Relaxed crystal structures

TiSb (P63/mmc), relaxed in r2SCAN:
{"group": "P6_3/mmc", "cell": {"a": 4.048, "c": 6.216}, "sites": [["Ti", "2a", 0, 0, 0], ["Sb", "2c", "1/3", "2/3", 0.25]]}

TiSb (Fm-3m), relaxed in r2SCAN:
{"group": "Fm-3m", "cell": {"a": 5.61}, "sites": [["Ti", "4a", 0, 0, 0], ["Sb", "4b", 0.5, 0.5, 0.5]]}

LiTiCoSi (F-43m), relaxed in r2SCAN:
{"group": "F-43m", "cell": {"a": 5.701}, "sites": [["Li", "4a", 0, 0, 0], ["Ti", "4c", 0.25, 0.25, 0.25], ["Co", "4b", 0.5, 0.5, 0.5], ["Si", "4d", 0.75, 0.75, 0.75]]}

Ti3Cr2Ge3 (P63/mcm), relaxed in r2SCAN:
{"group": "P6_3/mcm", "cell": {"a": 7.414, "c": 5.076}, "sites": [["Ti", "6g", 0.2432, 0, 0.25], ["Cr", "4d", "1/3", "2/3", 0], ["Ge", "6g", 0.604, 0, 0.25]]}
